Relaxed structures from a DFT study of these cases:
- tricarbonyl(trimethylenemethane)ruthenium adsorbed on a full inhibitor layer of butanethiol (bound by BuSH + OH* → C4H9S* + H2O; 5.2 per nm²) on amorphous InGaZnO4 with 6.9 OH per nm²
- the reaction [C4H9S]* + Ru(tmm)(CO)3 → [C4H9S]Ru(tmm)(CO)2* + CO (Ru(tmm)(CO)3 = tricarbonyl(trimethylenemethane)ruthenium) at a full inhibitor layer of butanethiol (bound by BuSH + OH* → C4H9S* + H2O; 5.2 per nm²) on amorphous InGaZnO4 with 6.9 OH per nm²
- the reaction O-H* + Ru(tmm)(CO)3 → O-Ru(CO)3(tmm·H)* (Ru(tmm)(CO)3 = tricarbonyl(trimethylenemethane)ruthenium) at a full inhibitor layer of butanethiol (bound by BuSH + OH* → C4H9S* + H2O; 5.2 per nm²) on amorphous InGaZnO4 with 6.9 OH per nm²
- the reaction Ru(tmm)(CO)3 → Ru(tmm)(CO)2* + CO (Ru(tmm)(CO)3 = tricarbonyl(trimethylenemethane)ruthenium) at a full inhibitor layer of butanethiol (bound by BuSH + OH* → C4H9S* + H2O; 5.2 per nm²) on amorphous InGaZnO4 with 6.9 OH per nm²
- tricarbonyl(trimethylenemethane)ruthenium adsorbed on a full inhibitor layer of butanethiol (bound by BuSH + OH* → C4H9S* + H2O; 5.2 per nm²), less one molecule per cell, on amorphous InGaZnO4 with 6.9 OH per nm²
- the reaction [C4H9S]* + Ru(tmm)(CO)3 → [C4H9S]Ru(tmm)(CO)2* + CO (Ru(tmm)(CO)3 = tricarbonyl(trimethylenemethane)ruthenium) at a full inhibitor layer of butanethiol (bound by BuSH + OH* → C4H9S* + H2O; 5.2 per nm²), less one molecule per cell, on amorphous InGaZnO4 with 6.9 OH per nm²
- the reaction O-H* + Ru(tmm)(CO)3 → O-Ru(CO)3(tmm·H)* (Ru(tmm)(CO)3 = tricarbonyl(trimethylenemethane)ruthenium) at a full inhibitor layer of butanethiol (bound by BuSH + OH* → C4H9S* + H2O; 5.2 per nm²), less one molecule per cell, on amorphous InGaZnO4 with 6.9 OH per nm²
- the reaction Ru(tmm)(CO)3 → Ru(tmm)(CO)2* + CO (Ru(tmm)(CO)3 = tricarbonyl(trimethylenemethane)ruthenium) at a full inhibitor layer of butanethiol (bound by BuSH + OH* → C4H9S* + H2O; 5.2 per nm²), less one molecule per cell, on amorphous InGaZnO4 with 6.9 OH per nm²

They can include metastable forms and reference structures, such as a clean host or a free molecule. Learned potentials proposed many of the starting structures, and made any amorphous part.

A slab (C27Ga12H60In12O53RuS5Zn12), relaxed in r2SCAN+rVV10 with the first 49 atoms held:
182
Lattice="10.829 0 0 0.3179 10.7511 0 0 0 35" pbc="T T F"
H 6.159 1.301 6.038
H 9.985 6.903 6
O 6.706 1.677 6.732
H 1.831 8.44 6.737
O 10.09 6.826 6.95
O 8.868 9.608 7.05
H 6.772 5.285 7.134
O 2.513 8.651 7.381
H 3.297 10.146 7.561
Zn 3.717 7.121 7.902
Zn 6.086 3.032 8.03
O 6.423 4.947 7.963
O 2.601 5.678 8.016
In 7.698 0.346 8.124
Zn 0.766 6.134 8.088
Ga 9.493 8.29 8.071
O 3.888 10.652 8.162
O 5.386 7.717 8.442
O 4.489 2.702 9.114
O 0.259 7.92 9.051
O 1.716 3.176 9.243
Zn 1.709 9.127 9.236
Ga 4.83 9.322 9.173
O 7.258 2.042 9.269
In 2.622 1.39 9.402
H 9.552 5.044 9.396
O 10.501 5.272 9.447
O 6.345 10.305 9.376
O 8.415 7.617 9.45
In 3.377 4.463 9.578
In 6.727 6.307 9.645
O 9.246 10.389 9.787
O 0.994 0.127 9.881
O 3.435 8.629 10.243
In 5.629 1.426 10.6
O 8.09 4.944 10.619
O 4.987 5.459 10.582
Ga 10.218 0.599 10.681
O 9.913 2.411 10.734
Zn 8.079 2.971 10.749
In 10.23 7.105 10.838
In 7.68 9.351 10.783
In 0.573 3.853 10.89
O 3.678 0.929 11.12
O 2.184 5.177 11.183
Zn 4.381 7.154 11.381
O 6.287 7.765 11.385
O 6.467 2.804 11.964
Zn 2.419 8.977 11.968
O 0.603 8.524 11.708
O 6.577 0.109 11.945
O 10.376 5.431 12.207
Zn 5.666 4.579 12.313
O 8.814 8.277 12.324
O 10.049 0.321 12.528
O 1.563 2.469 12.49
Ga 8.657 4.879 12.525
Ga 2.958 1.242 12.773
O 3.308 7.422 12.95
Ga 10.304 9.29 12.969
Ga 7.17 7.551 13.145
In 2.363 5.509 13.242
O 7.138 5.698 13.177
O 2.76 10.3 13.322
O 8.806 3.18 13.426
In 6.543 1.371 13.551
In 10.682 2.18 13.643
O 4.174 4.542 13.586
O 4.387 1.645 13.869
O 5.928 8.665 14.006
Zn 4.032 8.703 14.257
O 0.318 8.805 14.502
O 7.648 0.05 14.698
H 0.956 7.134 14.652
Ga 4.544 3.234 14.844
O 1.227 6.206 14.853
O 6.404 2.987 15.006
O 8.177 7.868 15.024
Zn 1.634 10.197 14.994
O 0.518 3.647 15.1
Ga 8.171 3.431 15.246
O 0.124 0.896 15.28
Ga 7.032 9.34 15.324
O 8.89 5.074 15.439
Zn 9.058 0.552 15.911
Zn 10.082 8.467 15.995
Ga 10.829 5.214 16.058
S 3.326 9.482 16.277
Ga 8.243 6.522 16.353
O 8.976 2.363 16.473
S 3.34 3.318 16.695
H 1.707 7.757 16.834
H 6.506 1.166 16.921
In 0.353 2.446 16.86
O 10.043 6.794 16.854
H 3.366 7.275 17.182
O 9.621 9.878 17.172
C 2.647 8.088 17.274
S 6.519 9.563 17.435
H 8.748 9.668 17.565
C 6.036 0.597 17.727
H 4.965 0.809 17.71
H 5.521 2.893 17.657
O 0.309 4.342 17.745
S 6.441 6.442 17.652
H 8.867 4.495 17.924
C 4.63 3.407 18.007
H 4.891 4.456 18.111
C 2.465 8.522 18.719
H 1.89 9.447 18.739
H 9.444 0.834 18.753
S 0.982 1.043 18.763
H 9.898 6.657 18.831
C 8.548 4.183 18.908
O 3.233 5.746 18.943
H 7.755 0.724 18.961
H 8.75 3.115 18.992
H 7.468 4.33 18.978
H 4.278 9.606 19.023
C 6.693 0.943 19.055
H 6.629 2.022 19.203
C 2.211 5.337 19.247
H 1.852 7.773 19.23
H 4.441 7.88 19.159
H 4.143 1.765 19.336
C 4.101 2.855 19.324
C 6.953 7.163 19.278
H 8.034 7.272 19.289
H 6.532 8.163 19.28
H 10.675 9.309 19.306
H 3.04 3.088 19.39
C 3.794 8.715 19.431
C 10.18 0.677 19.529
C 9.915 6.198 19.812
Ru 0.613 4.65 19.959
C 9.24 4.939 19.995
C 10.385 10.013 20.085
H 6.646 9.9 20.177
C 6.174 0.225 20.295
H 9.999 1.413 20.317
H 9.323 9.814 20.287
H 5.095 0.362 20.401
H 5.898 3.279 20.429
C 4.823 3.457 20.526
H 4.708 4.538 20.48
H 6.765 5.389 20.522
H 5.365 6.439 20.513
C 6.459 6.434 20.509
C 1.188 2.864 20.634
H 9.986 6.873 20.659
C 3.71 8.825 20.946
C 9.454 4.246 21.183
H 1.366 10.216 21.198
H 9.083 3.231 21.273
H 3.267 9.772 21.258
H 3.108 8.02 21.378
H 4.704 8.774 21.395
C 0.375 9.787 21.352
H 7.959 0.53 21.484
O 1.375 2.157 21.522
H 0.534 8.713 21.496
C 6.883 0.691 21.56
C 1.11 5.332 21.594
H 6.721 1.755 21.741
C 6.962 7.104 21.787
H 8.056 7.065 21.81
H 6.699 8.167 21.78
H 4.238 1.892 21.936
C 4.349 2.977 21.894
H 9.661 4.758 22.115
H 3.388 3.414 22.158
H 6.53 0.15 22.441
H 10.108 0.7 22.521
O 1.466 5.811 22.575
C 10.594 10.376 22.616
H 5.058 3.27 22.671
H 9.634 9.908 22.847
C 6.392 6.433 23.03
H 5.299 6.473 23.029
H 6.684 5.38 23.068
H 0.426 10.23 23.473
H 6.744 6.91 23.946

A slab (C27Ga12H60In12O53RuS5Zn12), relaxed in r2SCAN+rVV10 with the first 49 atoms held:
182
Lattice="10.829 0 0 0.3179 10.7511 0 0 0 35" pbc="T T F"
H 6.159 1.301 6.038
H 9.985 6.903 6
O 6.706 1.677 6.732
H 1.831 8.44 6.737
O 10.09 6.826 6.95
O 8.868 9.608 7.05
H 6.772 5.285 7.134
O 2.513 8.651 7.381
H 3.297 10.146 7.561
Zn 3.717 7.121 7.902
Zn 6.086 3.032 8.03
O 6.423 4.947 7.963
O 2.601 5.678 8.016
In 7.698 0.346 8.124
Zn 0.766 6.134 8.088
Ga 9.493 8.29 8.071
O 3.888 10.652 8.162
O 5.386 7.717 8.442
O 4.489 2.702 9.114
O 0.259 7.92 9.051
O 1.716 3.176 9.243
Zn 1.709 9.127 9.236
Ga 4.83 9.322 9.173
O 7.258 2.042 9.269
In 2.622 1.39 9.402
H 9.552 5.044 9.396
O 10.501 5.272 9.447
O 6.345 10.305 9.376
O 8.415 7.617 9.45
In 3.377 4.463 9.578
In 6.727 6.307 9.645
O 9.246 10.389 9.787
O 0.994 0.127 9.881
O 3.435 8.629 10.243
In 5.629 1.426 10.6
O 8.09 4.944 10.619
O 4.987 5.459 10.582
Ga 10.218 0.599 10.681
O 9.913 2.411 10.734
Zn 8.079 2.971 10.749
In 10.23 7.105 10.838
In 7.68 9.351 10.783
In 0.573 3.853 10.89
O 3.678 0.929 11.12
O 2.184 5.177 11.183
Zn 4.381 7.154 11.381
O 6.287 7.765 11.385
O 6.467 2.804 11.964
Zn 2.419 8.977 11.968
O 0.615 8.454 11.794
O 6.608 0.113 11.949
O 10.343 5.402 12.214
Zn 5.668 4.562 12.305
O 8.812 8.279 12.331
O 10.047 0.278 12.522
O 1.548 2.456 12.5
Ga 8.617 4.874 12.581
Ga 2.949 1.229 12.778
O 3.387 7.483 12.961
Ga 10.299 9.264 13.018
O 7.064 5.745 13.11
Ga 7.145 7.597 13.136
In 2.5 5.564 13.174
O 8.785 3.074 13.391
O 2.72 10.301 13.363
In 6.592 1.347 13.564
In 10.665 2.112 13.635
O 4.217 4.556 13.644
O 4.414 1.629 13.814
O 5.987 8.752 14.046
Zn 4.083 8.849 14.233
H 0.929 7.38 14.403
O 1.17 6.399 14.513
O 0.267 8.808 14.596
Ga 4.556 3.187 14.847
O 7.62 0.133 14.913
O 8.853 5.153 14.878
O 6.412 2.985 14.952
O 8.225 7.917 15.033
O 0.507 3.724 15.097
Zn 1.593 10.212 15.13
Ga 8.149 3.449 15.211
O 0.095 0.946 15.32
Ga 10.682 5.377 15.308
Ga 7.057 9.356 15.448
Zn 9.088 0.654 16.117
Ga 8.216 6.421 16.117
Zn 10.107 8.402 16.172
S 3.321 9.36 16.308
H 2.325 7.136 16.375
O 9.01 2.554 16.522
S 3.262 2.66 16.556
O 10.043 6.525 16.674
In 0.362 2.671 16.96
S 6.371 5.724 17.039
H 3.941 7.229 17.1
C 2.958 7.706 17.053
O 9.62 9.855 17.26
H 6.595 0.887 17.432
H 4.181 4.627 17.623
S 6.536 9.233 17.59
H 8.79 9.609 17.716
H 4.952 0.488 17.947
H 10.856 5.18 17.911
C 3.552 3.802 17.955
C 6.006 0.242 18.092
H 2.574 4.208 18.225
O 0.413 4.369 18.272
C 2.368 7.806 18.448
H 1.343 8.199 18.407
S 1.079 0.958 18.514
H 7.877 5.226 18.844
C 6.809 5.425 18.805
H 2.284 6.778 18.829
H 5.215 2.854 18.94
H 9.595 0.569 19.108
C 4.157 3.056 19.126
H 6.306 4.492 19.052
H 4.274 8.544 19.079
H 3.658 2.087 19.23
H 2.985 9.709 19.222
C 3.228 8.654 19.381
C 6.435 0.414 19.54
H 6.991 7.432 19.533
H 5.368 6.787 19.649
H 7.468 0.071 19.657
C 10.502 0.788 19.671
O 9.488 7.498 19.662
H 6.457 1.481 19.759
C 6.426 6.53 19.77
C 9.855 6.426 19.894
H 0.461 9.493 20.11
H 10.375 1.731 20.195
C 8.957 3.665 20.248
H 4.341 4.865 20.284
H 4.509 0.077 20.407
O 8.004 3.027 20.393
C 3.928 3.856 20.393
H 5.833 9.397 20.361
H 2.848 3.986 20.463
Ru 10.466 4.742 20.47
C 5.854 10.474 20.555
C 11.112 10.424 20.656
C 3.081 8.3 20.85
H 3.464 7.297 21.055
H 9.083 9.895 21.073
C 6.713 6.113 21.214
H 2.037 8.321 21.162
H 1.206 10.655 21.201
H 7.703 5.656 21.262
H 1.584 2.892 21.518
H 6.008 5.338 21.525
H 2.3 5.412 21.487
H 3.629 9.002 21.483
H 5.546 3.083 21.604
C 9.964 10.217 21.636
C 4.46 3.195 21.65
H 4.029 2.199 21.776
C 1.284 5.614 21.782
C 0.621 3.255 21.854
H 7.428 8.023 21.919
C 6.288 10.722 21.994
H 9.38 0.422 22.103
H 1.085 6.629 22.099
H 6.074 1.037 22.197
H 10.778 2.5 22.249
C 6.669 7.282 22.184
H 5.699 7.782 22.173
H 10.477 8.211 22.244
H 7.251 10.257 22.204
C 0.482 4.585 22.351
H 4.219 3.778 22.542
C 9.946 4.985 22.553
C 10.281 9.182 22.704
H 5.565 10.314 22.704
H 9.744 6.009 22.848
H 9.235 4.25 22.915
H 6.866 6.953 23.207
H 0.337 9.465 23.279
H 9.452 9.056 23.404
O 2.15 5.813 26.678
C 2.781 6.401 27.402

A slab (C26Ga12H60In12O52RuS5Zn12), relaxed in r2SCAN+rVV10 with the first 49 atoms held:
180
Lattice="10.829 0 0 0.3179 10.7511 0 0 0 35" pbc="T T F"
H 6.159 1.301 6.038
H 9.985 6.903 6
O 6.706 1.677 6.732
H 1.831 8.44 6.737
O 10.09 6.826 6.95
O 8.868 9.608 7.05
H 6.772 5.285 7.134
O 2.513 8.651 7.381
H 3.297 10.146 7.561
Zn 3.717 7.121 7.902
Zn 6.086 3.032 8.03
O 6.423 4.947 7.963
O 2.601 5.678 8.016
In 7.698 0.346 8.124
Zn 0.766 6.134 8.088
Ga 9.493 8.29 8.071
O 3.888 10.652 8.162
O 5.386 7.717 8.442
O 4.489 2.702 9.114
O 0.259 7.92 9.051
O 1.716 3.176 9.243
Zn 1.709 9.127 9.236
Ga 4.83 9.322 9.173
O 7.258 2.042 9.269
In 2.622 1.39 9.402
H 9.552 5.044 9.396
O 10.501 5.272 9.447
O 6.345 10.305 9.376
O 8.415 7.617 9.45
In 3.377 4.463 9.578
In 6.727 6.307 9.645
O 9.246 10.389 9.787
O 0.994 0.127 9.881
O 3.435 8.629 10.243
In 5.629 1.426 10.6
O 8.09 4.944 10.619
O 4.987 5.459 10.582
Ga 10.218 0.599 10.681
O 9.913 2.411 10.734
Zn 8.079 2.971 10.749
In 10.23 7.105 10.838
In 7.68 9.351 10.783
In 0.573 3.853 10.89
O 3.678 0.929 11.12
O 2.184 5.177 11.183
Zn 4.381 7.154 11.381
O 6.287 7.765 11.385
O 6.467 2.804 11.964
Zn 2.419 8.977 11.968
O 0.615 8.453 11.794
O 6.609 0.113 11.948
O 10.342 5.401 12.214
Zn 5.668 4.562 12.305
O 8.812 8.279 12.33
O 10.047 0.277 12.522
O 1.547 2.455 12.5
Ga 8.617 4.874 12.583
Ga 2.948 1.228 12.778
O 3.387 7.483 12.961
Ga 10.298 9.264 13.019
O 7.063 5.745 13.109
Ga 7.145 7.597 13.137
In 2.501 5.564 13.174
O 8.784 3.072 13.392
O 2.72 10.301 13.364
In 6.593 1.347 13.564
In 10.664 2.111 13.636
O 4.217 4.554 13.644
O 4.414 1.629 13.813
O 5.987 8.754 14.044
Zn 4.083 8.848 14.233
H 0.929 7.378 14.403
O 1.17 6.398 14.513
O 0.266 8.806 14.596
Ga 4.555 3.186 14.847
O 7.62 0.132 14.912
O 8.854 5.152 14.875
O 6.412 2.985 14.951
O 8.223 7.915 15.03
O 0.508 3.723 15.098
Zn 1.592 10.211 15.131
Ga 8.149 3.449 15.212
O 0.093 0.944 15.319
Ga 10.683 5.376 15.309
Ga 7.058 9.356 15.447
Zn 9.088 0.653 16.118
Ga 8.215 6.42 16.114
Zn 10.11 8.4 16.174
S 3.319 9.357 16.308
H 2.329 7.13 16.372
O 9.011 2.554 16.521
S 3.264 2.655 16.557
O 10.043 6.523 16.673
In 0.361 2.672 16.963
S 6.371 5.719 17.033
H 3.945 7.227 17.098
C 2.96 7.7 17.051
O 9.616 9.852 17.259
H 6.592 0.884 17.432
H 4.19 4.618 17.626
S 6.533 9.23 17.588
H 8.786 9.605 17.714
H 4.95 0.484 17.948
H 10.858 5.179 17.917
C 3.554 3.797 17.956
C 6.005 0.239 18.092
H 2.577 4.209 18.221
O 0.419 4.368 18.276
C 2.369 7.798 18.446
H 1.342 8.186 18.405
S 1.073 0.949 18.507
H 7.871 5.214 18.84
C 6.805 5.419 18.8
H 2.289 6.768 18.826
H 5.208 2.842 18.95
H 6.295 4.489 19.047
H 9.593 0.557 19.108
C 4.15 3.05 19.13
H 4.271 8.546 19.077
H 3.646 2.084 19.234
H 2.975 9.702 19.225
C 3.225 8.649 19.38
C 6.435 0.41 19.54
H 6.997 7.425 19.526
H 5.37 6.79 19.64
H 7.468 0.066 19.656
C 10.5 0.781 19.668
O 9.489 7.493 19.665
H 6.457 1.476 19.759
C 6.426 6.527 19.763
C 9.852 6.419 19.902
H 0.468 9.489 20.115
H 10.371 1.726 20.188
C 8.953 3.661 20.249
H 4.337 4.861 20.282
H 4.51 0.071 20.408
O 7.998 3.024 20.394
C 3.919 3.854 20.394
H 5.835 9.392 20.361
H 2.84 3.989 20.46
Ru 10.461 4.736 20.477
C 5.855 10.469 20.555
C 11.114 10.422 20.658
C 3.083 8.29 20.849
H 3.471 7.288 21.05
H 9.085 9.891 21.07
C 6.709 6.112 21.209
H 2.039 8.304 21.162
H 1.206 10.658 21.204
H 7.692 5.642 21.259
H 1.58 2.883 21.522
H 5.994 5.348 21.524
H 2.299 5.403 21.502
H 3.628 8.993 21.482
H 5.532 3.088 21.617
C 9.964 10.214 21.635
C 4.446 3.197 21.656
H 4.016 2.201 21.782
C 1.28 5.604 21.789
C 0.618 3.245 21.859
H 7.448 8.017 21.903
C 6.289 10.718 21.994
H 9.378 0.419 22.101
H 1.08 6.617 22.11
H 6.07 1.034 22.197
H 10.774 2.489 22.249
C 6.681 7.286 22.173
H 5.717 7.798 22.161
H 10.472 8.208 22.246
H 7.254 10.257 22.203
C 0.478 4.574 22.358
H 4.199 3.782 22.545
C 9.941 4.973 22.56
C 10.277 9.18 22.705
H 5.568 10.307 22.703
H 9.23 4.236 22.917
H 9.739 5.995 22.859
H 6.875 6.961 23.197
H 0.333 9.46 23.282
H 9.446 9.056 23.403

A slab (C20Ga12H54In12O50S5Zn12), relaxed in r2SCAN+rVV10 with the first 49 atoms held:
165
Lattice="10.829 0 0 0.3179 10.7511 0 0 0 32.5" pbc="T T F"
H 6.159 1.301 6.038
H 9.985 6.903 6
O 6.706 1.677 6.732
H 1.831 8.44 6.737
O 10.09 6.826 6.95
O 8.868 9.608 7.05
H 6.772 5.285 7.134
O 2.513 8.651 7.381
H 3.297 10.146 7.561
Zn 3.717 7.121 7.902
Zn 6.086 3.032 8.03
O 6.423 4.947 7.963
O 2.601 5.678 8.016
In 7.698 0.346 8.124
Zn 0.766 6.134 8.088
Ga 9.493 8.29 8.071
O 3.888 10.652 8.162
O 5.386 7.717 8.442
O 4.489 2.702 9.114
O 0.259 7.92 9.051
O 1.716 3.176 9.243
Zn 1.709 9.127 9.236
Ga 4.83 9.322 9.173
O 7.258 2.042 9.269
In 2.622 1.39 9.402
H 9.552 5.044 9.396
O 10.501 5.272 9.447
O 6.345 10.305 9.376
O 8.415 7.617 9.45
In 3.377 4.463 9.578
In 6.727 6.307 9.645
O 9.246 10.389 9.787
O 0.994 0.127 9.881
O 3.435 8.629 10.243
In 5.629 1.426 10.6
O 8.09 4.944 10.619
O 4.987 5.459 10.582
Ga 10.218 0.599 10.681
O 9.913 2.411 10.734
Zn 8.079 2.971 10.749
In 10.23 7.105 10.838
In 7.68 9.351 10.783
In 0.573 3.853 10.89
O 3.678 0.929 11.12
O 2.184 5.177 11.183
Zn 4.381 7.154 11.381
O 6.287 7.765 11.385
O 6.467 2.804 11.964
Zn 2.419 8.977 11.968
O 0.605 8.48 11.785
O 6.617 0.121 11.957
O 10.372 5.426 12.196
Zn 5.673 4.58 12.312
O 8.802 8.278 12.325
O 1.55 2.374 12.38
O 10.008 0.289 12.518
Ga 8.654 4.905 12.596
Ga 2.97 1.228 12.776
O 3.341 7.437 12.952
Ga 10.275 9.271 13.003
Ga 7.131 7.606 13.148
In 2.385 5.502 13.218
O 7.089 5.742 13.157
O 8.76 3.109 13.375
O 2.751 10.29 13.351
In 10.652 2.155 13.526
In 6.625 1.384 13.557
O 4.194 4.569 13.644
O 4.408 1.634 13.864
O 5.934 8.786 14.016
Zn 4.04 8.781 14.222
H 0.948 7.359 14.516
O 11.052 8.855 14.594
O 1.256 6.426 14.697
Ga 4.579 3.217 14.835
O 0.683 3.763 14.761
O 7.616 0.155 14.921
O 9.024 5.175 14.914
O 6.444 3.023 14.96
O 8.12 7.93 14.981
Zn 1.611 10.183 15.034
O 0.157 0.958 15.227
Ga 8.186 3.529 15.219
Ga 7.005 9.388 15.413
Ga 10.835 5.341 15.583
Zn 9.106 0.73 16.074
Ga 8.285 6.46 16.063
Zn 10.099 8.551 16.204
S 3.334 9.443 16.298
O 9.178 2.612 16.422
H 2.402 7.221 16.537
In 0.647 2.58 16.605
S 3.428 2.823 16.708
O 9.99 6.751 16.724
H 6.354 0.974 17.058
C 2.92 7.899 17.214
O 0.566 4.636 17.253
H 4.144 5.05 17.312
S 6.788 5.422 17.297
O 9.62 10.007 17.308
H 3.894 7.469 17.469
S 6.511 9.353 17.58
H 8.747 9.777 17.689
C 3.563 4.283 17.819
C 5.931 0.404 17.888
H 4.853 0.574 17.889
H 2.551 4.656 17.96
H 10.891 5.026 17.973
H 1.214 8.757 18.228
C 2.111 8.168 18.471
S 1.022 1.294 18.634
H 8.742 4.881 18.615
H 1.754 7.198 18.844
H 8.413 7.377 18.836
C 7.776 5.334 18.851
H 9.624 2.19 19.026
H 5.214 3.537 18.97
C 4.197 3.906 19.143
H 7.623 0.556 19.209
C 6.561 0.823 19.205
H 3.256 9.84 19.171
H 6.525 1.918 19.26
H 7.234 4.626 19.484
C 7.921 6.684 19.526
C 10.338 1.616 19.623
H 3.634 3.08 19.593
H 4.809 5.909 19.629
C 2.895 8.884 19.562
H 6.926 7.101 19.713
H 9.88 0.643 19.819
H 3.782 8.29 19.812
H 1.266 3.688 20.095
C 4.231 5.1 20.092
H 10.458 4.32 20.161
H 3.214 5.489 20.22
C 5.877 0.238 20.433
H 4.821 0.535 20.428
H 6.205 9.895 20.366
H 9.737 6.297 20.612
H 1.175 9.728 20.557
C 0.373 3.743 20.724
C 8.72 6.642 20.822
H 9.239 8.743 20.803
C 2.056 9.131 20.806
C 10.659 2.336 20.926
H 1.711 8.19 21.246
H 5.844 4.375 21.353
H 0.554 1.743 21.497
H 9.743 2.381 21.53
C 4.82 4.747 21.451
H 8.28 5.912 21.511
C 8.783 8.014 21.48
H 2.62 9.672 21.569
C 6.543 0.686 21.726
H 7.782 8.375 21.73
H 7.59 0.373 21.752
H 6.521 1.775 21.818
H 4.234 3.962 21.936
H 1.072 5.464 21.857
C 0.69 4.455 22.031
H 4.841 5.611 22.118
H 9.375 7.997 22.396
H 6.048 0.267 22.604
H 1.447 3.908 22.598
H 10.631 4.542 22.662

A slab (C27Ga12H60In12O53RuS5Zn12), relaxed in r2SCAN+rVV10 with the first 49 atoms held:
182
Lattice="10.829 0 0 0.3179 10.7511 0 0 0 35" pbc="T T F"
H 6.159 1.301 6.038
H 9.985 6.903 6
O 6.706 1.677 6.732
H 1.831 8.44 6.737
O 10.09 6.826 6.95
O 8.868 9.608 7.05
H 6.772 5.285 7.134
O 2.513 8.651 7.381
H 3.297 10.146 7.561
Zn 3.717 7.121 7.902
Zn 6.086 3.032 8.03
O 6.423 4.947 7.963
O 2.601 5.678 8.016
In 7.698 0.346 8.124
Zn 0.766 6.134 8.088
Ga 9.493 8.29 8.071
O 3.888 10.652 8.162
O 5.386 7.717 8.442
O 4.489 2.702 9.114
O 0.259 7.92 9.051
O 1.716 3.176 9.243
Zn 1.709 9.127 9.236
Ga 4.83 9.322 9.173
O 7.258 2.042 9.269
In 2.622 1.39 9.402
H 9.552 5.044 9.396
O 10.501 5.272 9.447
O 6.345 10.305 9.376
O 8.415 7.617 9.45
In 3.377 4.463 9.578
In 6.727 6.307 9.645
O 9.246 10.389 9.787
O 0.994 0.127 9.881
O 3.435 8.629 10.243
In 5.629 1.426 10.6
O 8.09 4.944 10.619
O 4.987 5.459 10.582
Ga 10.218 0.599 10.681
O 9.913 2.411 10.734
Zn 8.079 2.971 10.749
In 10.23 7.105 10.838
In 7.68 9.351 10.783
In 0.573 3.853 10.89
O 3.678 0.929 11.12
O 2.184 5.177 11.183
Zn 4.381 7.154 11.381
O 6.287 7.765 11.385
O 6.467 2.804 11.964
Zn 2.419 8.977 11.968
O 0.599 8.507 11.758
O 6.617 0.122 11.951
O 10.357 5.428 12.191
Zn 5.647 4.575 12.33
O 8.805 8.287 12.322
O 1.568 2.379 12.39
O 10.033 0.321 12.531
Ga 8.635 4.908 12.56
Ga 2.975 1.213 12.776
O 3.333 7.411 12.945
Ga 10.276 9.296 12.985
O 7.079 5.74 13.148
In 2.363 5.471 13.228
Ga 7.138 7.607 13.156
O 8.767 3.12 13.361
O 2.779 10.276 13.357
In 6.626 1.385 13.552
In 10.684 2.174 13.559
O 4.177 4.547 13.689
O 4.425 1.622 13.849
O 5.946 8.788 14.038
Zn 4.045 8.704 14.247
H 0.919 7.397 14.436
O 1.174 6.448 14.605
O 11.073 8.905 14.564
O 0.669 3.801 14.734
O 7.701 0.153 14.842
Ga 4.558 3.178 14.861
O 6.428 3.011 15.007
O 8.958 5.179 14.983
O 8.148 7.923 14.973
Zn 1.663 10.188 15.04
Ga 8.185 3.513 15.177
O 0.278 1.012 15.299
Ga 7.062 9.415 15.395
Ga 10.81 5.369 15.563
Zn 9.17 0.745 16.015
Ga 8.236 6.474 16.126
Zn 10.08 8.51 16.121
S 3.271 9.236 16.328
O 9.204 2.623 16.376
S 3.345 2.549 16.678
In 0.649 2.641 16.673
O 9.97 6.739 16.737
H 1.56 7.551 16.709
H 3.175 6.87 16.758
H 6.886 1.067 17.13
C 2.563 7.709 17.095
O 0.783 4.723 17.159
O 9.802 10.032 17.202
S 6.637 5.788 17.454
S 6.696 9.471 17.573
H 3.721 4.739 17.655
H 8.978 9.851 17.689
C 6.378 0.528 17.933
H 5.336 0.841 17.927
H 0.405 5.123 17.949
C 3.557 3.74 18.057
H 5.617 3.354 18.525
H 2.592 3.74 18.566
C 2.552 7.811 18.605
H 9.493 3.681 18.726
H 8.625 5.91 18.846
H 4.498 8.669 18.791
H 4.474 6.941 18.91
H 1.984 8.698 18.907
C 4.642 3.324 19.021
H 1.987 6.947 18.978
O 3.454 0.088 19.117
S 0.201 1.877 19.101
C 7.569 5.729 19.061
H 8.095 0.5 19.24
C 3.937 7.841 19.219
C 7.043 0.813 19.271
H 4.47 2.296 19.34
C 10.216 8.136 19.317
H 7.058 1.902 19.39
H 7.477 4.698 19.405
C 9.797 3.136 19.623
H 10.815 5.782 19.622
H 7.127 7.721 19.732
O 9.263 8.622 19.675
C 2.726 0.472 19.925
H 8.932 2.555 19.945
H 4.887 5.247 19.903
H 1.304 4.66 19.967
C 7.056 6.7 20.11
C 4.617 4.244 20.229
H 6.001 6.526 20.297
H 6.54 9.875 20.329
C 0.41 5.125 20.396
C 6.354 0.2 20.484
H 5.348 0.613 20.576
H 3.591 4.326 20.593
C 3.906 7.969 20.734
C 10.23 4.049 20.751
H 6.558 3.692 21.031
H 3.175 8.724 21.032
H 10.349 10.206 21.007
Ru 1.462 1.122 21.144
H 4.87 8.285 21.133
H 9.33 4.523 21.151
H 3.633 7.03 21.223
H 8.868 6.717 21.276
H 1.452 6.799 21.307
H 0.974 9.104 21.25
C 5.519 3.779 21.359
C 7.8 6.564 21.436
C 0.499 10.059 21.437
H 10.633 3.436 21.559
C 0.798 5.977 21.597
H 5.208 2.798 21.722
C 7.125 0.449 21.771
H 7.687 5.543 21.811
H 8.4 10.674 21.768
H 7.331 1.514 21.905
C 2.316 2.61 21.898
H 10.747 6.408 22.08
H 7.377 8.567 22.143
H 5.488 4.467 22.206
H 1.324 5.379 22.343
H 9.7 1.428 22.369
C 7.301 7.537 22.493
C 0.502 0.03 22.622
H 6.567 0.112 22.646
O 2.763 3.37 22.647
H 6.255 7.345 22.744
C 10.705 1.302 22.75
H 2.771 9.841 22.812
C 1.892 0.002 22.977
H 7.884 7.454 23.412
H 0.156 1.941 23.579
H 2.229 0.614 23.805
